Relaxed structures from a DFT study of these cases:
- tetraisopropoxohafnium adsorbed on a full inhibitor layer of acetylacetone (enol) (bound by Hacac → C5H7O2* + ½ H2; 2.7 per nm²) on bare Cu(111)
- the reaction Hf(OiPr)4 → Hf(OiPr)3* + OiPr* (Hf(OiPr)4 = tetraisopropoxohafnium) at a full inhibitor layer of acetylacetone (enol) (bound by Hacac → C5H7O2* + ½ H2; 2.7 per nm²) on bare Cu(111)
- the reaction [C5H7O2]* + Hf(OiPr)4 → OiPr* + [C5H7O2]Hf(OiPr)3* (Hf(OiPr)4 = tetraisopropoxohafnium) at a full inhibitor layer of acetylacetone (enol) (bound by Hacac → C5H7O2* + ½ H2; 2.7 per nm²) on bare Cu(111)
- the reaction Hf(OiPr)4 → C12H27HfO4* + H* (by C-H scission; Hf(OiPr)4 = tetraisopropoxohafnium) at a full inhibitor layer of acetylacetone (enol) (bound by Hacac → C5H7O2* + ½ H2; 2.7 per nm²) on bare Cu(111)
- tetraisopropoxohafnium adsorbed on a full inhibitor layer of acetylacetone (enol) (bound by Hacac → C5H7O2* + ½ H2; 2.7 per nm²), less one molecule per cell, on bare Cu(111)
- the reaction Hf(OiPr)4 → Hf(OiPr)3* + OiPr* (Hf(OiPr)4 = tetraisopropoxohafnium) at a full inhibitor layer of acetylacetone (enol) (bound by Hacac → C5H7O2* + ½ H2; 2.7 per nm²), less one molecule per cell, on bare Cu(111)

They can include metastable forms and reference structures, such as a clean host or a free molecule. Learned potentials proposed many of the starting structures, and made any amorphous part.

A slab (C32Cu108H56HfO12), relaxed in r2SCAN+rVV10 with the first 54 atoms held:
209
Lattice="13.0813 0 0 -6.5407 11.3288 0 0 0 30" pbc="T T F"
Cu 2.907 0 6
Cu 7.267 0 6
Cu 11.628 0 6
Cu 0.727 1.259 6
Cu 5.087 1.259 6
Cu 9.448 1.259 6
Cu -1.454 2.518 6
Cu 2.907 2.518 6
Cu 7.267 2.518 6
Cu 0.727 3.776 6
Cu 5.087 3.776 6
Cu 9.448 3.776 6
Cu -1.454 5.035 6
Cu 2.907 5.035 6
Cu 7.267 5.035 6
Cu -3.634 6.294 6
Cu 0.727 6.294 6
Cu 5.087 6.294 6
Cu -1.454 7.553 6
Cu 2.907 7.553 6
Cu 7.267 7.553 6
Cu -3.634 8.811 6
Cu 0.727 8.811 6
Cu 5.087 8.811 6
Cu -5.814 10.07 6
Cu -1.453 10.07 6
Cu 2.907 10.07 6
Cu 1.454 0 8.056
Cu 5.814 0 8.056
Cu 10.174 0 8.056
Cu -0.727 1.259 8.056
Cu 3.634 1.259 8.056
Cu 7.994 1.259 8.056
Cu 1.454 2.518 8.056
Cu 5.814 2.518 8.056
Cu 10.174 2.518 8.056
Cu -0.727 3.776 8.056
Cu 3.634 3.776 8.056
Cu 7.994 3.776 8.056
Cu -2.907 5.035 8.056
Cu 1.454 5.035 8.056
Cu 5.814 5.035 8.056
Cu -0.727 6.294 8.056
Cu 3.634 6.294 8.056
Cu 7.994 6.294 8.056
Cu -2.907 7.553 8.056
Cu 1.454 7.553 8.056
Cu 5.814 7.553 8.056
Cu -5.087 8.811 8.056
Cu -0.727 8.811 8.056
Cu 3.634 8.811 8.056
Cu -2.907 10.07 8.056
Cu 1.454 10.07 8.056
Cu 5.814 10.07 8.056
Cu 6.539 1.24 10.107
Cu 2.166 1.255 10.057
Cu 10.899 1.262 10.106
Cu -0.028 2.507 10.09
Cu 4.353 2.504 10.069
Cu 8.7 2.511 10.127
Cu 6.54 3.745 10.09
Cu 2.184 3.785 10.104
Cu 10.897 3.76 10.118
Cu -0.01 5.034 10.112
Cu 4.333 5.03 10.102
Cu 8.722 5.026 10.081
Cu -2.179 6.288 10.124
Cu 2.177 6.274 10.124
Cu 6.541 6.303 10.111
Cu -0.016 7.541 10.146
Cu 4.347 7.543 10.087
Cu 8.694 7.54 10.142
Cu -2.185 8.77 10.125
Cu 2.166 8.785 10.09
Cu 6.557 8.786 10.129
Cu -4.367 10.056 10.075
Cu 0.021 10.065 10.138
Cu 4.353 10.065 10.065
Cu -2.183 11.303 10.062
Cu 2.153 11.324 10.103
Cu 6.539 11.297 10.093
Cu 2.905 0.015 12.068
Cu 0.74 1.245 12.076
Cu 5.014 1.246 12.064
Cu 9.474 1.224 12.102
Cu 2.884 2.485 12.095
Cu 0.73 3.728 12.09
Cu 9.403 3.715 12.117
Cu 5.057 3.761 12.072
Cu -1.388 4.996 12.136
Cu 7.216 4.993 12.069
Cu 0.71 6.215 12.141
Cu 5.058 6.271 12.099
Cu 9.4 6.309 12.093
Cu 2.973 7.558 12.117
Cu -3.599 8.833 12.113
Cu 5.067 8.81 12.081
Cu -1.46 10.075 12.092
Cu 2.914 10.085 12.077
Cu 7.234 10.115 12.142
Cu 5.087 11.298 12.11
Cu 7.221 2.53 12.206
Cu 11.636 2.468 12.229
Cu 0.723 8.841 12.16
Cu 2.911 4.995 12.264
Cu -1.472 7.548 12.278
Cu 7.199 7.482 12.317
Cu 0.707 11.318 12.266
O 10.143 5.012 13.565
O 1.56 7.439 13.635
O -4.915 9.022 13.688
O 7.012 1.334 13.773
H 4.942 1.368 14.09
O 2.841 4.828 14.302
O 6.921 6.66 14.346
O -1.44 2.501 14.426
O -1.574 7.54 14.371
H 4.022 9.147 14.463
H 1.376 2.455 14.563
C 5.909 1.391 14.66
H 5.835 3.543 14.783
H 8.074 4.019 14.801
C 9.941 4.964 14.848
H 9.413 2.905 14.926
C 1.747 7.596 14.911
H 1.814 9.721 14.85
H -0.747 10.613 14.927
H -4.187 11.199 14.908
C -0.588 1.797 15.003
C -4.68 9.122 14.956
H -2.828 10.108 14.967
C 12.344 0.373 15.196
H 0.263 9.013 15.225
C 9.04 3.869 15.293
H 5.604 9.103 15.251
C 4.601 9.52 15.319
C 4.624 11.007 15.274
H -6.367 11.126 15.3
O 9.994 0.291 15.426
C 0.699 2.422 15.433
C 2.701 5.323 15.443
C 1.329 8.923 15.424
C -3.829 10.274 15.374
C 5.906 2.678 15.453
C 7.183 7.035 15.511
C -1.93 7.084 15.484
C 5.918 0.171 15.55
H 0.519 3.457 15.726
C -2.645 5.887 15.742
C 2.248 6.629 15.76
C 7.917 8.202 15.864
H 6.816 2.749 16.049
H 6.874 0.098 16.075
H 5.048 2.697 16.125
H 1.187 1.863 16.233
H 4.103 9.167 16.227
H 5.106 0.206 16.281
H 3.053 3.411 16.338
H 6.456 5.188 16.316
H 8.893 3.855 16.375
H -1.49 8.939 16.503
H 1.524 9.065 16.488
H -3.77 10.387 16.457
C 3.074 4.458 16.628
C 6.632 6.209 16.649
C -1.561 7.876 16.725
H -2.906 5.716 16.777
H 2.282 6.899 16.81
H 5.67 6.641 16.948
H 8.125 8.367 16.914
H 4.089 4.702 16.953
H -0.579 7.54 17.074
Hf 9.997 1.107 17.284
H -1.037 4.368 17.466
H 2.403 4.625 17.473
H 7.289 6.22 17.522
H -2.278 7.713 17.53
O 11.203 2.537 17.695
H 6.332 10.005 17.709
O 8.23 1.59 17.828
H 6.219 1.414 18.002
C -1.301 3.68 18.281
H 0.663 2.788 18.368
H 6.887 3.764 18.412
O 3.943 10.946 18.373
C 7.08 1.632 18.646
H 9.846 4.575 18.653
H 0.001 0.025 18.84
C 6.225 10.311 18.751
C -0.042 3.286 19.034
H 4.47 9.122 19.086
C 6.919 3.029 19.218
C -2.313 4.355 19.194
C 4.781 10.171 19.202
H 0.771 10.909 19.268
H 6.884 9.692 19.365
H 0.445 4.167 19.458
H -1.914 5.288 19.597
C 7.174 0.564 19.721
H 5.994 3.107 19.793
H -0.291 2.602 19.85
H 7.76 3.269 19.874
H 10.522 3.693 20.029
H 6.266 0.545 20.328
H 8.026 0.763 20.376
C 4.582 10.59 20.648
H 11.417 0.307 20.773
H 3.535 10.488 20.936
H 5.189 9.978 21.318

A slab (C32Cu108H56HfO12), relaxed in r2SCAN+rVV10 with the first 54 atoms held:
209
Lattice="13.0813 0 0 -6.5407 11.3288 0 0 0 30" pbc="T T F"
Cu 2.907 0 6
Cu 7.267 0 6
Cu 11.628 0 6
Cu 0.727 1.259 6
Cu 5.087 1.259 6
Cu 9.448 1.259 6
Cu -1.454 2.518 6
Cu 2.907 2.518 6
Cu 7.267 2.518 6
Cu 0.727 3.776 6
Cu 5.087 3.776 6
Cu 9.448 3.776 6
Cu -1.454 5.035 6
Cu 2.907 5.035 6
Cu 7.267 5.035 6
Cu -3.634 6.294 6
Cu 0.727 6.294 6
Cu 5.087 6.294 6
Cu -1.454 7.553 6
Cu 2.907 7.553 6
Cu 7.267 7.553 6
Cu -3.634 8.811 6
Cu 0.727 8.811 6
Cu 5.087 8.811 6
Cu -5.814 10.07 6
Cu -1.453 10.07 6
Cu 2.907 10.07 6
Cu 1.454 0 8.056
Cu 5.814 0 8.056
Cu 10.174 0 8.056
Cu -0.727 1.259 8.056
Cu 3.634 1.259 8.056
Cu 7.994 1.259 8.056
Cu 1.454 2.518 8.056
Cu 5.814 2.518 8.056
Cu 10.174 2.518 8.056
Cu -0.727 3.776 8.056
Cu 3.634 3.776 8.056
Cu 7.994 3.776 8.056
Cu -2.907 5.035 8.056
Cu 1.454 5.035 8.056
Cu 5.814 5.035 8.056
Cu -0.727 6.294 8.056
Cu 3.634 6.294 8.056
Cu 7.994 6.294 8.056
Cu -2.907 7.553 8.056
Cu 1.454 7.553 8.056
Cu 5.814 7.553 8.056
Cu -5.087 8.811 8.056
Cu -0.727 8.811 8.056
Cu 3.634 8.811 8.056
Cu -2.907 10.07 8.056
Cu 1.454 10.07 8.056
Cu 5.814 10.07 8.056
Cu 6.541 1.243 10.106
Cu 10.888 1.248 10.075
Cu 2.174 1.269 10.102
Cu -0.005 2.502 10.067
Cu 4.345 2.503 10.09
Cu 8.703 2.507 10.135
Cu 6.543 3.743 10.123
Cu 2.196 3.777 10.123
Cu 10.887 3.774 10.095
Cu -0.015 5.019 10.088
Cu 4.352 5.03 10.119
Cu 8.713 5.028 10.096
Cu -2.178 6.29 10.124
Cu 2.185 6.272 10.121
Cu 6.539 6.292 10.106
Cu -0.032 7.546 10.108
Cu 4.343 7.532 10.122
Cu 8.703 7.545 10.126
Cu -2.197 8.771 10.142
Cu 2.179 8.771 10.104
Cu 6.538 8.788 10.103
Cu -4.366 10.052 10.086
Cu 0.004 10.075 10.104
Cu 4.349 10.065 10.07
Cu -2.193 11.306 10.07
Cu 2.158 11.315 10.099
Cu 6.531 11.321 10.068
Cu 0.703 1.239 12.121
Cu 5.03 1.212 12.067
Cu 9.494 1.217 12.11
Cu 11.636 2.469 12.089
Cu 0.695 3.737 12.084
Cu 5.084 3.743 12.09
Cu 9.42 3.701 12.138
Cu -1.386 4.996 12.144
Cu 7.236 4.981 12.11
Cu 0.7 6.273 12.076
Cu 5.077 6.294 12.131
Cu 9.421 6.315 12.079
Cu 0.723 8.801 12.098
Cu 5.059 8.833 12.092
Cu -1.467 10.066 12.093
Cu 2.906 10.05 12.1
Cu 7.22 10.11 12.086
Cu -3.664 11.328 12.109
Cu 5.079 11.316 12.118
Cu 2.87 2.46 12.187
Cu 7.222 2.496 12.241
Cu 2.881 5.02 12.211
Cu 2.874 7.571 12.223
Cu 7.218 7.569 12.188
Cu -3.632 8.877 12.174
Cu 0.728 11.268 12.199
Cu -1.44 7.549 12.286
O 10.102 5.06 13.563
O 7.226 1.18 13.738
O -4.495 8.157 13.829
O 3.394 3.576 13.874
O 6.608 6.282 13.897
O 2.856 6.305 13.98
H 5.235 1.032 14.31
O -1.508 7.505 14.328
H 4.985 9.249 14.621
H -0.289 10.148 14.615
H 12.193 0.162 14.728
C 6.255 0.976 14.76
H 0.024 2.345 14.84
H 7.924 4.196 14.808
C 9.828 5.073 14.843
H 3.219 9.178 14.764
H 9.22 3.034 14.911
H -1.37 3.413 14.872
H 2.171 1.531 14.954
C 2.781 3.557 15.004
C 2.23 5.99 15.048
H 0.956 7.69 15.028
C 8.146 8.507 14.978
H -4.987 10.606 14.978
C 6.52 6.645 15.126
C 8.893 4.011 15.286
C 4.151 9.347 15.316
H -3.392 9.951 15.302
H 6.151 3.036 15.368
H 4.778 5.453 15.406
C -1.934 7.127 15.446
C -0.117 10.929 15.366
C 11.505 0.373 15.538
C -0.759 2.741 15.484
C -4.453 9.814 15.523
C 2.22 4.692 15.589
C 2.649 2.218 15.663
C -2.744 5.996 15.722
C 7.211 7.735 15.672
C 6.363 2.061 15.811
C 1.479 7.069 15.762
H 0.895 10.817 15.765
H 3.643 1.812 15.86
C 5.602 5.847 15.998
C 4.102 10.688 15.961
C 11.459 1.669 16.056
H 4.221 8.573 16.084
H 7.37 2.074 16.233
H -0.831 10.79 16.182
H -0.338 3.348 16.287
H 2.168 7.717 16.31
H 8.776 3.968 16.366
H 6.155 4.995 16.408
H -0.795 8.659 16.439
H 1.702 4.559 16.53
H 0.764 6.655 16.47
H 5.665 1.889 16.633
H 2.078 2.252 16.59
H -4.653 9.932 16.588
C -1.595 7.961 16.659
H 6.966 8.025 16.686
H -3.041 5.872 16.756
H 5.224 6.425 16.844
O 3.231 10.833 16.888
O 10.692 2.018 17.016
H -2.478 8.525 16.971
H -1.316 7.326 17.503
H 0.735 9.67 17.809
H 0.155 0.835 18.151
H 7.758 4.957 18.152
H 5.788 9.818 18.213
H 10.143 4.235 18.289
Hf 9.528 0.949 18.453
H -1.236 10.93 18.636
C 0.722 10.042 18.846
O 1.371 11.285 18.876
O 8.943 2.738 18.988
C 9.456 4.039 19.13
C 8.317 5.047 19.085
C 0.234 0.841 19.242
H 8.695 6.07 19.163
H -1.263 9.273 19.273
C 5.897 9.812 19.302
C -0.722 10.222 19.289
H 2.496 8.933 19.366
O 10.984 0.371 19.548
H 1.244 0.531 19.518
H 0.075 1.861 19.596
H 6.881 9.41 19.552
H 0.986 8.058 19.683
C 1.466 9.039 19.715
H 5.136 9.155 19.724
C 5.737 11.228 19.837
H 7.627 4.866 19.912
H -0.747 10.62 20.306
H 11.057 3.409 20.435
C 10.248 4.143 20.426
H -2.401 5.14 20.545
H 1.489 9.383 20.752
H 5.851 11.214 20.93
H 9.596 3.942 21.279

A slab (C27Cu108H49HfO10), relaxed in r2SCAN+rVV10 with the first 54 atoms held:
195
Lattice="13.0813 0 0 -6.5407 11.3288 0 0 0 27.5" pbc="T T F"
Cu 2.907 0 6
Cu 7.267 0 6
Cu 11.628 0 6
Cu 0.727 1.259 6
Cu 5.087 1.259 6
Cu 9.448 1.259 6
Cu -1.454 2.518 6
Cu 2.907 2.518 6
Cu 7.267 2.518 6
Cu 0.727 3.776 6
Cu 5.087 3.776 6
Cu 9.448 3.776 6
Cu -1.454 5.035 6
Cu 2.907 5.035 6
Cu 7.267 5.035 6
Cu -3.634 6.294 6
Cu 0.727 6.294 6
Cu 5.087 6.294 6
Cu -1.454 7.553 6
Cu 2.907 7.553 6
Cu 7.267 7.553 6
Cu -3.634 8.811 6
Cu 0.727 8.811 6
Cu 5.087 8.811 6
Cu -5.814 10.07 6
Cu -1.453 10.07 6
Cu 2.907 10.07 6
Cu 1.454 0 8.055
Cu 5.814 0 8.055
Cu 10.174 0 8.055
Cu -0.727 1.259 8.055
Cu 3.634 1.259 8.055
Cu 7.994 1.259 8.055
Cu 1.454 2.518 8.055
Cu 5.814 2.518 8.055
Cu 10.174 2.518 8.055
Cu -0.727 3.776 8.055
Cu 3.634 3.776 8.055
Cu 7.994 3.776 8.055
Cu -2.907 5.035 8.055
Cu 1.454 5.035 8.055
Cu 5.814 5.035 8.055
Cu -0.727 6.294 8.055
Cu 3.634 6.294 8.055
Cu 7.994 6.294 8.055
Cu -2.907 7.553 8.055
Cu 1.454 7.553 8.055
Cu 5.814 7.553 8.055
Cu -5.087 8.811 8.055
Cu -0.727 8.811 8.055
Cu 3.634 8.811 8.055
Cu -2.907 10.07 8.055
Cu 1.454 10.07 8.055
Cu 5.814 10.07 8.055
Cu 0 0.006 10.085
Cu 2.151 1.256 10.095
Cu 6.547 1.251 10.106
Cu 10.905 1.265 10.09
Cu 4.346 2.499 10.07
Cu 8.711 2.517 10.123
Cu 6.53 3.746 10.091
Cu 10.882 3.771 10.147
Cu -0.009 5.006 10.138
Cu 4.325 5.017 10.125
Cu 8.719 5.013 10.093
Cu -2.183 6.278 10.087
Cu 2.194 6.254 10.132
Cu 6.538 6.296 10.08
Cu 0.009 7.533 10.079
Cu 4.346 7.542 10.074
Cu 8.721 7.54 10.123
Cu -2.197 8.801 10.126
Cu 2.175 8.793 10.073
Cu 6.537 8.792 10.083
Cu -4.361 10.043 10.094
Cu -0.024 10.046 10.103
Cu 4.35 10.06 10.065
Cu -2.173 11.302 10.092
Cu 2.17 11.31 10.069
Cu -0.004 2.509 10.171
Cu 2.171 3.79 10.164
Cu 5.068 1.239 12.108
Cu 9.43 1.168 12.069
Cu 2.922 2.486 12.086
Cu 5.058 3.746 12.107
Cu 7.192 5.045 12.051
Cu 0.751 6.293 12.139
Cu 5.079 6.295 12.079
Cu 9.43 6.289 12.087
Cu -1.401 7.529 12.073
Cu 2.904 7.554 12.103
Cu 0.761 8.783 12.111
Cu 5.075 8.809 12.089
Cu 2.899 10.036 12.116
Cu 7.242 10.05 12.071
Cu -3.639 11.32 12.064
Cu 0.731 11.285 12.112
Cu 5.072 11.268 12.076
Cu 0.726 1.186 12.227
Cu 7.187 2.453 12.192
Cu 11.586 2.505 12.156
Cu 9.378 3.729 12.181
Cu 0.74 3.771 12.234
Cu -1.388 5.052 12.176
Cu 7.229 7.54 12.174
Cu -3.633 8.816 12.185
Cu -1.423 10.077 12.192
Cu 2.935 5.041 12.438
O 10.137 5.073 13.669
O 8.293 2.992 13.847
O -4.462 8.181 13.968
O -1.905 9.31 13.997
H 4.974 7.171 14.13
O 11.254 2.271 14.162
O 0.793 3.324 14.424
C 0.159 1.026 14.508
H 5.589 4.689 14.48
O 2.925 5.084 14.525
C 11.82 1.241 14.601
C 1.102 2.064 14.573
H 3.218 2.414 14.591
H 3.312 7.637 14.585
H 0.528 0.051 14.809
H 2.732 0.703 14.817
H 9.976 0.221 14.948
H 5.072 0.496 14.872
C 9.852 5.237 14.918
H -2.244 7.116 14.935
C 4.22 7.137 14.931
C 2.485 1.738 15.042
C -2.324 9.908 15.04
C 8.267 3.321 15.077
C -4.542 8.778 15.094
H 6.438 8.89 15.192
C 10.992 0.229 15.345
C 3.908 5.718 15.348
H 4.874 10.554 15.287
H 1.938 9.186 15.418
H 6.506 2.215 15.514
C 5.134 4.836 15.47
C 8.949 4.424 15.605
C -2.494 6.314 15.629
C -3.557 9.614 15.639
H -0.416 10.65 15.626
C -1.451 10.994 15.59
H 4.62 7.704 15.776
H -0.252 8.189 15.767
C 7.259 8.565 15.839
H 4.851 3.862 15.873
Hf 1.323 4.789 15.921
C 7.471 2.426 15.978
H -1.567 5.881 16.021
H 7.114 7.492 15.998
H 7.998 1.469 16.064
H 2.531 1.885 16.129
H 5.888 5.285 16.124
O 1.075 6.693 16.119
H 10.954 0.523 16.401
H 3.486 5.817 16.364
C 1.614 9.003 16.445
H -3.06 6.71 16.473
C 0.53 7.934 16.495
H 4.768 0.026 16.567
H -3.79 10.106 16.576
H 8.816 4.627 16.66
H 11.117 3.007 16.756
O -0.338 4.227 16.796
H 7.217 9.092 16.792
H 1.251 9.944 16.866
H 7.328 2.846 16.972
H 2.476 8.679 17.034
H 0.056 1.614 17.218
O 2.457 4.013 17.286
C -1.204 3.361 17.47
H 4.426 2.364 17.871
H -0.783 6.994 17.93
C -0.09 7.834 17.881
C -0.441 2.162 18.022
H -0.63 8.752 18.131
H 4.118 4.797 18.177
H -2.429 4.987 18.201
C 3.284 4.114 18.414
H 11.969 1.477 18.547
C -1.908 4.114 18.593
H 0.69 7.678 18.632
H 0.325 2.502 18.722
C 3.865 2.743 18.727
H 3.059 2.04 18.952
H 10.446 3.474 19.1
H -1.174 4.456 19.327
H 2.079 5.661 19.308
H 4.537 2.789 19.587
C 2.509 4.696 19.586
H 1.691 4.029 19.867
H 3.157 4.838 20.453

A slab (C27Cu108H49HfO10), relaxed in r2SCAN+rVV10 with the first 54 atoms held:
195
Lattice="13.0813 0 0 -6.5407 11.3288 0 0 0 27.5" pbc="T T F"
Cu 2.907 0 6
Cu 7.267 0 6
Cu 11.628 0 6
Cu 0.727 1.259 6
Cu 5.087 1.259 6
Cu 9.448 1.259 6
Cu -1.454 2.518 6
Cu 2.907 2.518 6
Cu 7.267 2.518 6
Cu 0.727 3.776 6
Cu 5.087 3.776 6
Cu 9.448 3.776 6
Cu -1.454 5.035 6
Cu 2.907 5.035 6
Cu 7.267 5.035 6
Cu -3.634 6.294 6
Cu 0.727 6.294 6
Cu 5.087 6.294 6
Cu -1.454 7.553 6
Cu 2.907 7.553 6
Cu 7.267 7.553 6
Cu -3.634 8.811 6
Cu 0.727 8.811 6
Cu 5.087 8.811 6
Cu -5.814 10.07 6
Cu -1.453 10.07 6
Cu 2.907 10.07 6
Cu 1.454 0 8.055
Cu 5.814 0 8.055
Cu 10.174 0 8.055
Cu -0.727 1.259 8.055
Cu 3.634 1.259 8.055
Cu 7.994 1.259 8.055
Cu 1.454 2.518 8.055
Cu 5.814 2.518 8.055
Cu 10.174 2.518 8.055
Cu -0.727 3.776 8.055
Cu 3.634 3.776 8.055
Cu 7.994 3.776 8.055
Cu -2.907 5.035 8.055
Cu 1.454 5.035 8.055
Cu 5.814 5.035 8.055
Cu -0.727 6.294 8.055
Cu 3.634 6.294 8.055
Cu 7.994 6.294 8.055
Cu -2.907 7.553 8.055
Cu 1.454 7.553 8.055
Cu 5.814 7.553 8.055
Cu -5.087 8.811 8.055
Cu -0.727 8.811 8.055
Cu 3.634 8.811 8.055
Cu -2.907 10.07 8.055
Cu 1.454 10.07 8.055
Cu 5.814 10.07 8.055
Cu 0 0.006 10.084
Cu 6.547 1.25 10.105
Cu 2.151 1.256 10.095
Cu 10.905 1.263 10.09
Cu 4.347 2.499 10.07
Cu 8.711 2.516 10.123
Cu 6.53 3.747 10.091
Cu 10.882 3.771 10.145
Cu -0.009 5.005 10.138
Cu 4.325 5.017 10.125
Cu 8.719 5.013 10.093
Cu -2.183 6.278 10.086
Cu 2.194 6.253 10.133
Cu 6.539 6.298 10.083
Cu 0.01 7.532 10.078
Cu 4.346 7.541 10.074
Cu 8.721 7.539 10.125
Cu -2.196 8.801 10.125
Cu 2.176 8.792 10.073
Cu 6.538 8.79 10.084
Cu -4.361 10.043 10.093
Cu -0.025 10.045 10.104
Cu 4.35 10.059 10.065
Cu -2.174 11.302 10.091
Cu 2.169 11.31 10.069
Cu -0.004 2.509 10.169
Cu 2.171 3.79 10.165
Cu 5.068 1.238 12.108
Cu 9.43 1.167 12.068
Cu 2.922 2.485 12.085
Cu 5.058 3.745 12.106
Cu 7.192 5.044 12.051
Cu 0.751 6.292 12.139
Cu 5.079 6.294 12.078
Cu 9.435 6.285 12.088
Cu -1.399 7.527 12.072
Cu 2.903 7.554 12.103
Cu 0.76 8.783 12.111
Cu 5.076 8.808 12.088
Cu 2.899 10.037 12.115
Cu 7.242 10.05 12.07
Cu -3.64 11.321 12.064
Cu 0.731 11.283 12.113
Cu 5.072 11.268 12.076
Cu 0.725 1.186 12.226
Cu 7.185 2.451 12.188
Cu 11.586 2.506 12.154
Cu 9.377 3.728 12.18
Cu 0.739 3.769 12.234
Cu -1.389 5.051 12.176
Cu 7.231 7.539 12.186
Cu -3.629 8.817 12.181
Cu -1.422 10.078 12.194
Cu 2.934 5.038 12.44
O 10.128 5.065 13.674
O 8.287 2.984 13.84
O -4.48 8.146 13.948
O -1.936 9.297 13.988
H 4.933 7.192 14.126
O 11.247 2.276 14.158
O 0.794 3.317 14.422
C 0.146 1.021 14.507
H 5.602 4.742 14.481
O 2.919 5.079 14.53
C 11.808 1.243 14.598
C 1.094 2.054 14.574
H 3.213 2.39 14.602
H 3.265 7.633 14.583
H 0.51 0.044 14.806
H 2.715 0.683 14.827
H 9.969 0.205 14.916
H 5.048 0.468 14.913
C 9.843 5.219 14.924
C 4.182 7.15 14.93
C 2.473 1.72 15.049
H -2.257 7.1 14.952
C -2.359 9.879 15.04
C 8.255 3.306 15.072
C -4.575 8.744 15.073
H 6.407 8.888 15.146
C 10.973 0.238 15.344
H 4.869 10.568 15.328
C 3.895 5.727 15.35
H 1.905 9.176 15.42
H 6.485 2.209 15.485
C 5.136 4.865 15.468
C 8.94 4.402 15.608
C -2.505 6.294 15.642
C -3.596 9.58 15.628
C -1.485 10.952 15.615
H -0.453 10.603 15.653
H 4.575 7.728 15.77
H -0.281 8.177 15.787
C 7.214 8.538 15.798
H 4.866 3.88 15.852
Hf 1.321 4.777 15.928
H 7.049 7.466 15.935
H 7.966 1.448 16.042
C 7.447 2.409 15.96
H -1.576 5.861 16.03
H 2.513 1.866 16.136
H 5.876 5.314 16.137
O 1.049 6.678 16.114
H 10.896 0.562 16.388
H 3.475 5.818 16.368
C 1.591 8.987 16.45
H -3.072 6.685 16.488
C 0.508 7.916 16.505
H -3.835 10.065 16.566
H -1.813 11.296 16.596
H 8.808 4.601 16.664
H 11.104 2.996 16.795
O -0.338 4.2 16.796
H 7.167 9.05 16.759
H 1.231 9.925 16.881
H 7.297 2.821 16.957
H 2.46 8.661 17.028
H 0.039 1.582 17.208
O 2.454 4.01 17.299
C -1.196 3.343 17.491
H 4.47 2.374 17.745
H -0.801 6.978 17.945
C -0.097 7.808 17.896
C -0.431 2.136 18.024
H 4.126 4.787 18.176
H -2.399 4.974 18.249
H -0.621 8.73 18.163
C 3.314 4.076 18.404
H 11.986 1.458 18.567
C 3.931 2.704 18.636
C -1.865 4.102 18.63
H 0.691 7.633 18.635
H 0.356 2.469 18.703
H 3.147 1.975 18.856
H 10.506 3.466 19.163
H -1.108 4.45 19.339
H 2.106 5.55 19.414
H 4.63 2.726 19.474
C 2.563 4.582 19.627
H 1.769 3.882 19.898
H 3.236 4.692 20.48
